Relaxed point defects in Sr2Bi2O7 (Imma)

Each is one defect in a periodic cell, named by the atoms that it adds and removes. Nearby atoms may have rearranged, and its site needn't be the most stable one. Unless it was free, the lattice is the bulk crystal's, which may come from another functional.

Na in place of one Sr atom (Bi16NaO56Sr15, charge +1), loosely relaxed in r2SCAN:
88
Lattice="7.8134 0 7.8923 7.8134 0 -7.8923 7.8134 10.8108 0" pbc="T T T"
Bi 11.729 5.42 -7.888
O 11.686 6.424 -6.079
Bi 9.745 2.742 -5.969
Sr 13.678 8.028 -6.02
O 15.577 9.667 -5.831
O 11.684 2.758 -5.121
O 9.419 1.222 -4.589
O 9.414 4.277 -4.552
O 6.067 1.235 -4.462
O 13.917 4.147 -4.392
Bi 15.593 10.782 -4.119
Sr 11.658 0.107 -3.977
Bi 15.599 5.418 -3.967
Sr 11.681 5.357 -3.879
Sr 11.666 10.643 -3.923
O 13.944 6.712 -3.531
O 13.945 9.54 -3.487
O 17.258 9.569 -3.534
O 11.637 7.963 -2.797
O 9.067 6.132 -2.656
O 7.621 1.007 -2.191
O 15.589 4.401 -2.166
O 8.103 2.363 -2.046
Sr 5.673 2.653 -2.015
Sr 13.688 2.703 -2.01
Bi 13.659 8.111 -1.987
Bi 17.569 8.156 -2.022
O 3.867 1.02 -1.852
Bi 9.71 8.079 -1.899
O 11.778 1.036 -1.8
O 11.853 4.436 -1.668
Na 10.252 2.728 -1.445
O 15.631 7.978 -1.21
O 7.775 8.224 -1.077
O 10.039 9.627 -0.554
O 5.596 6.674 -0.502
O 17.95 6.778 -0.484
O 13.406 9.608 -0.527
O 17.827 9.634 -0.534
O 21.186 9.553 -0.478
O 13.376 6.782 -0.406
O 10.108 6.803 -0.29
Sr 7.915 5.352 -0.118
Sr 15.651 5.538 -0.082
Bi 3.893 0.039 -0.037
Bi 11.747 0.039 -0.026
Sr 15.622 0.041 -0.018
Sr 7.879 0.309 0.061
Bi 11.76 5.465 0.094
O 2.262 1.357 0.383
O 5.534 1.351 0.427
O 13.346 1.39 0.428
O 5.619 4.157 0.429
O 17.837 4.18 0.423
O 10.158 1.325 0.568
O 10.099 4.189 0.568
O 13.487 4.322 0.684
O 15.607 2.647 1.141
O 7.846 2.69 1.258
Sr 17.617 8.257 1.683
O 11.689 9.829 1.749
O 19.575 9.78 1.741
O 11.772 6.523 1.86
Sr 13.649 8.255 1.872
Bi 5.852 2.742 1.972
Bi 13.678 2.73 1.994
Sr 9.767 8.098 1.988
Bi 9.812 2.736 2.058
O 7.815 6.329 2.063
O 15.708 6.699 2.083
O 15.638 9.87 2.075
O 11.769 2.934 2.886
O 9.545 1.222 3.513
O 6.145 1.293 3.463
O 9.448 4.105 3.58
O 14.132 4.064 3.669
Bi 15.602 5.533 3.721
Bi 15.624 10.798 3.907
Sr 11.691 5.442 3.975
O 17.157 9.253 4.286
O 13.961 9.512 4.339
O 13.958 6.635 4.44
O 9.443 6.724 4.358
O 11.719 8.118 5.066
O 7.819 1.003 5.692
Sr 9.734 2.717 5.918
Bi 13.669 8.145 5.903
O 11.698 4.385 6.117

Na in place of one Sr atom (Bi16NaO56Sr15, charge +3), loosely relaxed in r2SCAN:
88
Lattice="7.8134 0 7.8923 7.8134 0 -7.8923 7.8134 10.8108 0" pbc="T T T"
O 14.137 10.312 -6.441
O 11.672 6.402 -6.095
O 15.54 10.337 -6.03
Bi 9.77 2.691 -5.948
Sr 13.594 7.893 -5.774
O 11.709 2.738 -5.064
O 9.484 1.27 -4.395
O 9.422 4.09 -4.41
O 14.025 4.149 -4.431
O 6.155 1.299 -4.338
Sr 11.666 5.325 -3.981
Bi 7.822 0.09 -3.829
O 14.107 9.442 -3.6
O 17.248 9.474 -3.616
O 13.931 6.617 -3.52
O 9.401 6.691 -3.523
O 11.734 8.139 -2.917
O 7.742 4.44 -2.157
O 15.701 4.388 -2.188
O 7.81 1.105 -2.07
Sr 13.764 2.743 -2.141
Sr 9.735 2.769 -1.956
Bi 9.782 8.102 -2.025
Bi 13.645 8.057 -2.019
Bi 17.496 8.107 -1.981
O 3.903 0.958 -1.877
Sr 5.816 2.73 -1.933
O 11.71 4.332 -1.841
O 19.611 8.934 -1.836
O 11.853 1.076 -1.709
O 15.573 7.714 -1.303
O 7.79 8.196 -1.146
O 10.042 6.648 -0.537
O 13.317 6.641 -0.483
O 10.135 9.443 -0.473
O 13.427 9.525 -0.532
O 17.398 9.619 -0.537
O 17.899 6.768 -0.434
O 5.532 6.857 -0.378
Na 8.25 10.791 -0.289
Bi 19.209 10.611 -0.209
Bi 11.698 5.335 -0.055
Bi 11.721 10.802 -0.052
Sr 7.811 5.417 0.027
Sr 15.607 5.359 -0.014
Bi 19.506 5.425 -0.013
Sr 7.655 0.192 0.149
O 13.27 3.84 0.321
O 2.271 1.288 0.428
O 10.023 1.264 0.392
O 5.454 1.388 0.412
O 10.013 4.101 0.421
O 17.887 4.121 0.436
O 5.58 4.213 0.468
O 13.737 0.658 0.663
O 7.784 2.671 1.11
O 15.636 2.894 1.143
O 19.479 9.581 1.512
O 11.691 6.377 1.73
Sr 9.837 8.086 1.785
Sr 13.644 8.072 1.838
O 11.751 9.783 1.757
Bi 9.74 2.671 1.93
Bi 13.737 2.642 1.968
Bi 5.838 2.753 1.962
Sr 17.463 8.032 2.001
O 15.532 6.411 2.153
O 7.883 6.524 2.193
O 15.563 9.735 2.191
O 11.735 2.606 2.682
O 9.496 1.219 3.399
O 6.157 1.281 3.434
O 9.457 4.089 3.44
O 13.948 4.085 3.447
Sr 11.707 5.154 3.797
Sr 19.539 10.768 3.823
Sr 3.933 0.075 3.902
Bi 7.877 5.438 3.95
Bi 15.58 5.364 3.91
Bi 15.628 10.806 3.947
O 9.712 6.689 4.38
O 13.759 6.65 4.354
O 13.923 9.533 4.443
O 17.301 9.521 4.369
O 7.817 1.018 5.712
Bi 13.744 8.036 5.85
Sr 9.774 2.655 5.968
O 11.73 4.434 6.083

Na in place of one Sr atom (Bi16NaO56Sr15, charge +2, atomic moments summing to 0.9 μB), loosely relaxed in r2SCAN:
88
Lattice="7.8134 0 7.8923 7.8134 0 -7.8923 7.8134 10.8108 0" pbc="T T T"
O 11.685 6.425 -6.075
Sr 13.672 8.009 -6.05
Bi 9.747 2.736 -5.961
O 15.588 9.62 -5.887
O 11.682 2.722 -5.119
O 9.39 1.228 -4.535
O 9.416 4.249 -4.528
O 6.132 1.208 -4.411
O 13.915 4.138 -4.403
Bi 15.613 10.729 -4.202
Sr 11.665 0.093 -3.97
Sr 11.679 5.357 -3.879
Sr 11.68 10.659 -3.907
O 13.952 6.731 -3.536
O 17.234 9.611 -3.491
O 14.007 9.587 -3.449
O 11.659 8.008 -2.799
O 9.092 6.136 -2.704
O 7.632 1.287 -2.212
O 15.586 4.413 -2.175
O 8.194 2.509 -2.092
Sr 13.705 2.693 -2.046
Bi 13.669 8.106 -1.979
Bi 17.567 8.144 -2.009
Sr 5.575 2.722 -1.881
Bi 9.716 8.076 -1.914
O 3.85 1.039 -1.828
O 11.801 1.031 -1.791
O 11.901 4.448 -1.655
Na 10.369 2.755 -1.39
O 15.633 8.043 -1.181
O 7.777 8.215 -1.106
O 10.038 9.611 -0.553
O 5.589 6.65 -0.523
O 17.929 6.774 -0.468
O 21.172 9.527 -0.477
O 13.4 9.62 -0.549
O 17.837 9.625 -0.536
O 13.392 6.787 -0.393
O 10.114 6.79 -0.31
Sr 7.926 5.343 -0.106
Sr 15.646 5.526 -0.068
Bi 3.878 0.03 -0.027
Bi 11.751 0.034 -0.016
Sr 7.849 0.191 0.017
Bi 19.518 5.424 0.019
Bi 11.782 5.469 0.106
O 2.24 1.335 0.41
O 5.539 1.336 0.418
O 5.593 4.138 0.415
O 17.826 4.17 0.434
O 10.124 1.31 0.533
O 13.346 1.387 0.465
O 10.125 4.176 0.57
O 13.494 4.346 0.768
O 15.606 2.637 1.171
O 7.841 2.68 1.209
Sr 17.621 8.255 1.711
O 11.688 9.822 1.752
O 19.58 9.794 1.754
O 11.767 6.53 1.86
Sr 9.776 8.081 1.947
Sr 13.653 8.237 1.901
Bi 5.857 2.728 1.964
Bi 9.804 2.711 2.044
Bi 13.689 2.723 2.03
O 7.815 6.32 2.062
O 15.715 6.69 2.083
O 15.632 9.872 2.066
O 11.777 2.848 2.913
O 9.538 1.211 3.503
O 6.15 1.287 3.458
O 9.449 4.091 3.562
Bi 15.602 5.524 3.71
O 14.173 4.001 3.759
Bi 7.786 5.413 3.914
Bi 15.625 10.783 3.902
Sr 11.675 5.436 3.964
O 17.17 9.25 4.275
O 13.957 9.502 4.332
O 13.954 6.627 4.419
O 9.431 6.741 4.352
O 11.704 8.127 5.057
O 7.819 0.996 5.678
Sr 9.71 2.715 5.902
Bi 13.664 8.134 5.894
O 11.645 4.415 6.119
Sr 7.795 0.02 7.842

Na in place of one Sr atom (Bi32NaO112Sr31, charge -1), relaxed in r2SCAN:
176
Lattice="-7.8134 10.8108 -7.8923 -7.8134 -10.8108 -7.8923 -7.8134 10.8108 7.8923" pbc="T T T"
O -13.962 1.304 -12.286
O -17.3 4.132 -12.287
O -13.953 4.133 -12.288
Bi -15.627 0.005 -11.886
Sr -11.728 0.004 -11.845
Bi -15.627 5.396 -11.836
O -13.97 -1.285 -11.401
O -11.716 -2.696 -10.688
O -15.627 1.007 -10.068
O -15.626 4.362 -10.044
Bi -13.676 -2.695 -9.882
Bi -9.767 -2.702 -9.862
Sr -13.679 2.695 -9.873
Bi -17.582 8.108 -9.857
Bi -13.672 8.109 -9.857
O -11.72 1.032 -9.681
O -11.731 4.364 -9.677
O -15.627 8.12 -9.033
O -13.38 -1.278 -8.361
O -10.059 -1.277 -8.352
O -10.082 6.668 -8.365
O -17.887 9.535 -8.353
O -13.367 9.534 -8.352
O -10.061 -4.117 -8.348
O -17.864 6.681 -8.345
O -13.39 6.681 -8.345
O -21.202 9.504 -8.347
O -10.053 9.503 -8.346
Na -7.804 -10.792 -7.882
Sr -7.813 -5.415 -7.874
Bi -11.721 -0.001 -7.892
Sr -7.813 0 -7.892
Bi -19.527 5.4 -7.886
Sr -15.627 5.4 -7.888
Bi -11.726 5.4 -7.886
O -10.081 -6.669 -7.418
O -13.38 1.277 -7.423
O -10.059 1.276 -7.432
O -17.87 4.117 -7.417
O -13.383 4.117 -7.417
O -10.062 4.116 -7.437
O -7.814 -7.904 -6.7
O -15.627 2.699 -6.736
O -7.813 2.7 -6.747
O -11.731 -4.365 -6.107
O -11.72 -1.034 -6.103
O -19.537 6.444 -6.103
O -11.717 6.444 -6.104
O -19.536 9.779 -6.102
O -11.718 9.78 -6.102
Sr -21.52 8.159 -5.995
Sr -9.733 8.16 -5.996
Bi -9.763 -8.105 -5.92
Bi -5.865 -8.105 -5.921
Sr -9.77 -2.706 -5.908
Sr -5.856 -2.706 -5.908
Bi -13.676 2.694 -5.902
Bi -9.767 2.701 -5.923
Sr -17.588 8.109 -5.919
Sr -13.665 8.109 -5.919
O -7.812 9.852 -5.802
O -7.813 -4.359 -5.724
O -7.813 -1.034 -5.734
O -15.627 6.434 -5.727
O -7.813 6.445 -5.744
O -15.627 9.772 -5.734
O -11.716 2.695 -5.096
O -19.529 13.521 -5.095
O -11.725 13.521 -5.094
O -13.97 1.286 -4.381
O -9.473 1.277 -4.41
O -6.154 1.278 -4.41
O -17.287 4.127 -4.402
O -13.966 4.127 -4.403
O -9.471 4.123 -4.413
O -6.155 4.123 -4.413
O -17.286 12.088 -4.412
O -13.968 12.089 -4.411
O -9.479 12.113 -4.395
O -17.281 14.935 -4.418
O -13.973 14.935 -4.418
Bi -7.813 5.411 -3.957
Sr -11.712 10.814 -3.952
Sr -3.907 -5.406 -3.946
Sr -11.728 -0.005 -3.94
Bi -7.813 -0.002 -3.944
Bi -15.627 5.399 -3.936
Sr -11.719 5.406 -3.946
Sr -3.907 5.405 -3.946
Bi -15.627 10.812 -3.949
O -9.468 -4.125 -3.474
O -6.159 -4.125 -3.475
O -13.961 -1.303 -3.496
O -9.472 -1.279 -3.482
O -6.154 -1.278 -3.481
O -17.285 6.687 -3.48
O -13.969 6.687 -3.48
O -9.474 6.683 -3.489
O -6.153 6.684 -3.49
O -17.287 9.532 -3.483
O -13.967 9.532 -3.482
O -9.47 9.525 -3.51
O -11.715 -2.711 -2.798
O -3.911 -2.71 -2.798
O -11.724 8.115 -2.795
O -7.814 1.038 -2.158
O -7.813 4.376 -2.165
O -15.627 11.844 -2.158
O -15.627 15.169 -2.169
O -15.626 0.959 -2.087
O -15.627 4.365 -2.148
Sr -9.775 2.701 -1.974
Sr -5.852 2.701 -1.974
Bi -13.674 8.109 -1.97
Bi -9.764 8.116 -1.99
Sr -17.584 13.515 -1.985
Sr -13.67 13.515 -1.985
Sr -9.761 13.506 -1.98
Bi -17.576 18.914 -1.971
Bi -13.678 18.914 -1.972
Sr -13.706 2.652 -1.9
Sr -1.92 2.651 -1.898
O -11.723 1.03 -1.79
O -3.905 1.03 -1.79
O -11.724 4.366 -1.789
O -3.902 4.365 -1.789
O -11.72 11.843 -1.788
O -11.709 15.174 -1.785
O -7.813 8.111 -1.155
O -15.626 18.697 -1.198
O -15.627 8.11 -1.145
O -13.379 6.693 -0.456
O -10.058 6.693 -0.475
O -5.569 6.693 -0.475
O -13.381 9.534 -0.46
O -10.06 9.533 -0.469
O -13.357 17.479 -0.473
Bi -11.757 -0.001 0
Sr -7.814 0 0
Bi -3.87 -0.001 0
Bi -11.714 5.41 -0.007
Sr -7.813 5.41 -0.004
Bi -3.913 5.41 -0.006
Bi -11.719 10.81 0
Sr -7.813 10.81 0.001
Sr -15.627 16.225 -0.019
O -13.388 1.304 0.456
O -10.075 1.276 0.46
O -5.553 1.275 0.46
O -2.242 1.307 0.455
O -13.359 4.14 0.472
O -10.051 4.129 0.452
O -5.576 4.129 0.452
O -13.381 12.086 0.461
O -10.061 12.088 0.47
O -13.378 14.927 0.455
O -7.813 2.69 1.14
O -11.71 6.445 1.785
O -11.72 9.777 1.789
Bi -9.768 2.702 1.965
Bi -5.859 2.702 1.965
Sr -9.761 8.114 1.98
Sr -5.865 8.115 1.98
Bi -13.673 13.512 1.97
Bi -9.764 13.505 1.991
O -7.814 6.449 2.151
O -7.813 9.803 2.178
O -11.724 13.506 2.796
O -9.47 12.096 3.511
Bi -7.814 5.415 3.944
Sr -3.907 5.405 3.946
Sr -11.712 10.806 3.952
Bi -7.813 10.806 3.996
O -9.489 6.678 4.394
O -6.138 6.679 4.393
O -9.478 9.507 4.396
